Relaxed surfaces of CrMg11Zn4S16 (I4/mmm)

Miller indices refer to the conventional cell with roughly a = 10.3 Å, c = 10.4 Å. A slab's termination, or an adsorbate's site, needn't be the most stable one. Unless it was free, the lattice is the bulk crystal's, which may come from another functional.

A (001) slab (2 Cr, 22 Mg, 32 S and 8 Zn atoms, net moment 8 μB), relaxed in r2SCAN with the first 32 atoms held:
64
Lattice="10.3091 0 0 0 10.3091 0 0 0 22.1039" pbc="T T F"
Mg 0 0 9.762
S 2.597 0 9.762
Mg 5.155 0 9.762
S 7.712 0 9.762
S 0 2.597 9.762
Zn 2.577 2.577 9.762
Zn 7.732 2.577 9.762
S 5.155 2.661 9.762
Mg 0 5.155 9.762
S 2.661 5.155 9.762
Cr 5.155 5.155 9.762
S 7.648 5.155 9.762
S 5.155 7.648 9.762
S 0 7.712 9.762
Zn 2.577 7.732 9.762
Zn 7.732 7.732 9.762
S 0 0 12.342
Mg 2.569 0 12.348
Mg 7.74 0 12.348
Mg 0 2.569 12.348
Mg 0 7.74 12.348
S 5.155 0 12.353
S 2.577 2.577 12.353
Mg 5.155 2.585 12.358
S 7.732 2.577 12.353
S 0 5.155 12.353
Mg 2.585 5.155 12.358
S 5.155 5.155 12.363
Mg 7.724 5.155 12.358
S 2.577 7.732 12.353
Mg 5.155 7.724 12.358
S 7.732 7.732 12.353
S 5.154 5.154 6.862
S 0 -0.001 7.084
S 5.154 -0.001 7.095
S 0 5.154 7.095
S 2.575 2.574 7.182
S 7.734 2.574 7.182
S 2.575 7.733 7.182
S 7.734 7.734 7.182
Mg 2.583 0 7.28
Mg -0.001 2.582 7.28
Mg 5.155 2.612 7.26
Mg 2.612 5.153 7.26
Mg 7.696 5.154 7.26
Mg 0 7.725 7.28
Mg 5.154 7.696 7.26
Mg 7.726 10.308 7.28
Zn 2.575 2.408 14.784
Zn 7.896 2.576 14.782
Zn 2.4 7.735 14.783
Zn 7.734 7.912 14.782
Mg 5.153 0 14.907
Mg 0 5.155 14.907
Mg 5.156 5.157 14.89
Cr 0.001 0.001 15.011
S 7.802 0.31 15.058
S 0.31 2.508 15.057
S 4.814 2.547 15.077
S 7.763 4.815 15.077
S 2.546 5.496 15.076
S 5.495 7.764 15.076
S 10 7.802 15.057
S 2.508 10 15.057

A (100) slab (2 Cr, 22 Mg, 32 S and 8 Zn atoms, net moment 7.5 μB), relaxed in r2SCAN with the first 32 atoms held:
64
Lattice="10.3643 0 0 0 10.3091 0 0 0 22.136" pbc="T T F"
S 0 0 9.653
Mg 2.596 0 9.729
Mg 7.768 0 9.729
Zn 0 2.578 9.738
S 2.591 2.577 9.737
Zn 5.182 2.577 9.737
S 7.773 2.577 9.737
S 0 5.155 9.718
Mg 2.586 5.155 9.745
Mg 7.778 5.155 9.745
Zn 0 7.732 9.738
S 2.591 7.732 9.737
Zn 5.182 7.732 9.737
S 7.773 7.732 9.737
S 5.182 0 9.757
S 5.182 5.155 9.821
Mg 0 0 12.315
S 2.591 0 12.315
Mg 5.182 0 12.315
S 7.773 0 12.315
S 0 2.558 12.315
Mg 2.586 2.585 12.315
Mg 7.778 2.585 12.315
S 5.182 2.661 12.315
Mg 0 5.155 12.315
S 2.58 5.155 12.315
Cr 5.182 5.155 12.315
S 7.784 5.155 12.315
S 5.182 7.648 12.315
Mg 2.586 7.724 12.315
Mg 7.778 7.724 12.315
S 0 7.751 12.315
S 2.55 0 7.033
S 7.815 0 7.033
Cr 0 0 7.106
S 0 2.526 7.118
S 2.593 5.155 7.058
S 7.772 5.155 7.058
S 0 7.784 7.118
S 5.182 2.574 7.158
Mg 0 5.155 7.244
S 5.182 7.736 7.158
Mg 5.182 0 7.265
Mg 2.576 2.566 7.259
Mg 7.788 2.566 7.259
Mg 5.182 5.155 7.285
Mg 2.576 7.743 7.259
Mg 7.788 7.743 7.259
Zn 5.182 2.539 14.726
Zn 0 2.569 14.734
Zn 0 7.74 14.734
Zn 5.182 7.77 14.726
Mg 2.581 0 14.833
Mg 7.783 0 14.833
Mg 2.567 5.155 14.821
S 5.182 5.155 14.78
Mg 7.797 5.155 14.821
S 5.182 0 14.926
S 0 0 14.966
S 2.611 2.582 14.964
S 7.753 2.582 14.964
S 0 5.155 14.952
S 2.611 7.727 14.964
S 7.753 7.727 14.964

A (301) slab (4 Cr, 44 Mg, 64 S and 16 Zn atoms, net moment 14.8 μB), relaxed in r2SCAN with the first 56 atoms held:
128
Lattice="10.3091 0 0 5.1546 16.3787 0 0 0 29.0039" pbc="T T F"
Mg 5.155 4.952 12.047
S 2.577 4.945 12.053
S 7.732 4.945 12.053
Mg 10.309 4.938 12.059
Cr 5.155 13.134 12.053
S 7.648 13.134 12.053
Mg 10.309 13.134 12.053
S 12.971 13.134 12.053
Zn 2.578 7.405 12.868
S 5.155 7.398 12.887
Zn 7.732 7.405 12.868
S 10.309 7.378 12.948
S 5.155 15.604 12.871
Mg 7.724 15.599 12.87
S 10.309 15.594 12.868
Mg 12.894 15.599 12.87
S 2.597 1.674 13.684
Mg 5.155 1.674 13.684
S 7.712 1.674 13.684
Mg 10.309 1.674 13.684
Mg 5.155 9.862 13.674
S 7.732 9.864 13.684
Mg 10.309 9.866 13.693
S 12.886 9.864 13.684
S 5.155 12.35 14.419
Mg 2.569 4.129 14.497
S 5.155 4.134 14.499
Mg 7.74 4.129 14.497
S 10.309 4.124 14.496
Zn 7.732 12.323 14.499
S 10.309 12.329 14.481
Zn 12.886 12.323 14.499
S 2.493 6.593 15.314
Mg 5.155 6.593 15.314
S 7.816 6.593 15.314
Cr 10.309 6.593 15.314
Mg 5.155 14.79 15.309
S 7.732 14.783 15.314
Mg 10.309 14.775 15.32
S 12.886 14.783 15.314
Zn 2.577 0.863 16.13
Zn 7.732 0.863 16.13
S 10.309 0.857 16.148
S 5.155 9.053 16.13
Mg 7.74 9.057 16.131
S 10.309 9.063 16.133
Mg 12.879 9.057 16.131
S 5.155 0.837 16.21
S 2.577 3.323 16.945
S 7.732 3.323 16.945
Mg 10.309 3.321 16.936
Mg 5.155 11.512 16.945
S 7.712 11.512 16.945
Mg 10.309 11.512 16.945
S 12.906 11.512 16.945
Mg 5.155 3.325 16.954
S 7.729 14.866 7.236
S 12.889 14.866 7.236
Mg 5.155 15.029 7.504
Mg 10.309 15.049 7.49
S 5.155 1.089 7.902
S 10.309 1.066 7.887
Mg 2.581 0.91 8.097
Mg 7.728 0.91 8.097
S 2.648 3.392 8.749
S 7.662 3.392 8.749
Cr 5.155 3.41 8.809
Mg 10.309 3.368 8.943
S 5.155 5.792 9.499
S 10.309 5.82 9.512
Zn 7.735 14.317 9.578
Zn 12.883 14.317 9.578
Mg 2.582 5.775 9.709
Mg 7.727 5.775 9.709
S 5.155 14.002 9.699
S 10.309 14.024 9.662
Mg 5.155 0.115 10.443
S 7.74 8.219 10.397
S 12.878 8.219 10.397
Mg 10.309 0.093 10.453
S 2.574 0.164 10.492
S 7.735 0.164 10.492
Mg 5.155 8.195 10.536
Mg 10.309 8.195 10.56
Zn 2.627 2.623 11.159
Zn 7.682 2.623 11.159
S 5.155 10.645 11.157
S 10.309 10.657 11.191
S 5.155 2.517 11.288
S 10.309 2.523 11.262
Mg 7.717 10.612 11.335
Mg 12.901 10.612 11.335
Zn 2.609 5.958 17.612
Zn 7.7 5.958 17.612
S 10.309 5.838 17.653
S 5.155 13.939 17.722
S 10.309 13.994 17.735
S 5.155 5.806 17.788
Mg 7.722 13.896 17.811
Mg 12.896 13.896 17.811
Mg 5.155 8.255 18.512
Mg 10.309 8.268 18.494
S 7.779 16.342 18.465
S 12.839 16.342 18.465
Mg 0 0 18.579
Cr 10.309 16.364 18.551
S 7.738 8.201 18.662
S 12.881 8.201 18.662
Zn 7.72 10.704 19.234
Zn 12.898 10.704 19.234
Mg 2.561 2.26 19.388
Mg 7.748 2.26 19.388
S 5.155 2.356 19.354
S 10.309 2.476 19.42
S 10.309 10.639 19.432
S 5.155 10.623 19.46
Mg 10.309 13.044 20.081
Mg 5.155 13.05 20.095
S 7.737 13.105 20.289
S 12.881 13.105 20.289
S 10.309 15.441 20.839
Zn 7.696 15.571 20.814
Zn 12.922 15.571 20.814
S 5.155 15.393 21.007
Mg 5.155 1.346 21.568
Mg 10.309 1.347 21.576
S 2.587 1.406 21.823
S 7.722 1.406 21.823

A (103) slab (4 Cr, 44 Mg, 64 S and 16 Zn atoms, net moment 15 μB), relaxed in r2SCAN with the first 56 atoms held:
128
Lattice="10.3091 0 0 5.1546 16.3089 0 0 0 29.063" pbc="T T F"
S 2.577 0.026 12.076
Mg 5.155 0.02 12.083
S 7.732 0.026 12.076
Mg 10.309 0.032 12.069
Mg 5.155 8.181 12.076
S 7.751 8.181 12.076
Mg 10.309 8.181 12.076
S 12.867 8.181 12.076
Zn 2.578 5.737 12.895
S 5.155 5.719 12.901
Zn 7.732 5.737 12.895
S 10.309 5.657 12.922
S 5.155 13.891 12.895
Mg 7.74 13.893 12.9
S 10.309 13.895 12.905
Mg 12.879 13.893 12.9
S 2.493 3.293 13.714
Mg 5.155 3.293 13.714
S 7.816 3.293 13.714
Cr 10.309 3.293 13.714
Mg 5.155 11.439 13.711
S 7.732 11.448 13.714
S 12.886 11.448 13.714
Mg 10.309 11.457 13.716
Zn 2.578 0.849 14.533
Zn 7.732 0.849 14.533
S 5.155 0.868 14.526
S 10.309 0.929 14.506
S 5.155 9.001 14.523
Mg 7.724 9.002 14.528
S 10.309 9.004 14.533
Mg 12.894 9.002 14.528
Mg 5.155 6.566 15.344
S 2.577 6.56 15.352
S 7.732 6.56 15.352
Mg 10.309 6.554 15.359
Mg 5.155 14.715 15.352
S 7.712 14.715 15.352
Mg 10.309 14.715 15.352
S 12.906 14.715 15.352
Mg 2.569 4.118 16.175
S 5.155 4.117 16.171
Mg 7.74 4.118 16.175
S 10.309 4.12 16.181
S 5.155 12.191 16.197
Zn 7.732 12.271 16.17
S 10.309 12.253 16.177
Zn 12.886 12.271 16.17
S 2.577 1.673 16.989
Mg 5.155 1.664 16.987
S 7.732 1.673 16.989
Mg 10.309 1.682 16.992
Cr 5.155 9.827 16.989
S 7.648 9.827 16.989
Mg 10.309 9.827 16.989
S 12.971 9.827 16.989
S 7.735 14.647 7.246
S 12.883 14.647 7.246
Mg 10.309 14.406 7.481
Mg 5.155 14.465 7.477
S 10.309 11.995 7.729
S 5.155 12.071 7.901
Mg 7.756 12.208 8.082
Mg 12.862 12.208 8.082
S 7.726 9.719 8.763
S 12.892 9.719 8.763
Mg 5.155 9.754 8.942
Mg 10.309 9.769 8.917
S 5.155 7.292 9.546
S 10.309 7.307 9.566
Zn 7.713 15.161 9.589
Zn 12.906 15.161 9.589
Mg 2.58 7.339 9.727
Mg 7.729 7.339 9.727
S 10.309 15.337 9.707
S 5.155 15.471 9.66
S 2.572 4.888 10.39
S 7.738 4.888 10.39
Mg 5.155 13.029 10.438
Mg 5.155 4.931 10.546
Mg 10.309 4.938 10.543
S 7.772 12.937 10.497
S 12.846 12.937 10.497
Cr 10.309 13.007 10.463
S 5.155 2.49 11.219
Zn 7.724 10.508 11.162
Zn 12.894 10.508 11.162
S 10.309 2.512 11.284
S 5.155 10.605 11.285
S 10.309 10.668 11.252
Mg 2.587 2.522 11.367
Mg 7.722 2.522 11.367
Zn 2.576 7.219 17.655
Zn 7.733 7.219 17.655
S 10.309 15.552 17.72
S 5.155 7.447 17.788
S 10.309 7.374 17.824
S 5.155 15.572 17.757
Mg 7.765 15.603 17.858
Mg 12.853 15.603 17.858
Mg 5.155 4.923 18.549
S 7.724 13.166 18.519
S 12.895 13.166 18.519
Mg 10.309 4.94 18.571
Mg 5.155 13.142 18.648
Mg 10.309 13.167 18.625
S 2.595 4.98 18.697
S 7.714 4.98 18.697
Zn 2.592 2.445 19.275
Zn 7.717 2.445 19.275
S 5.155 2.526 19.495
S 10.309 2.567 19.502
S 5.155 10.668 19.471
S 10.309 10.685 19.459
Mg 7.728 10.884 19.477
Mg 12.891 10.884 19.477
Mg 10.309 0.153 20.124
Cr 5.155 0.18 20.231
S 2.648 0.129 20.315
S 7.661 0.129 20.315
Zn 7.736 13.956 20.877
Zn 12.882 13.956 20.877
S 10.309 14.193 21.044
S 5.155 14.175 21.078
Mg 5.155 11.833 21.627
Mg 10.309 11.846 21.61
S 7.738 11.763 21.887
S 12.88 11.763 21.887
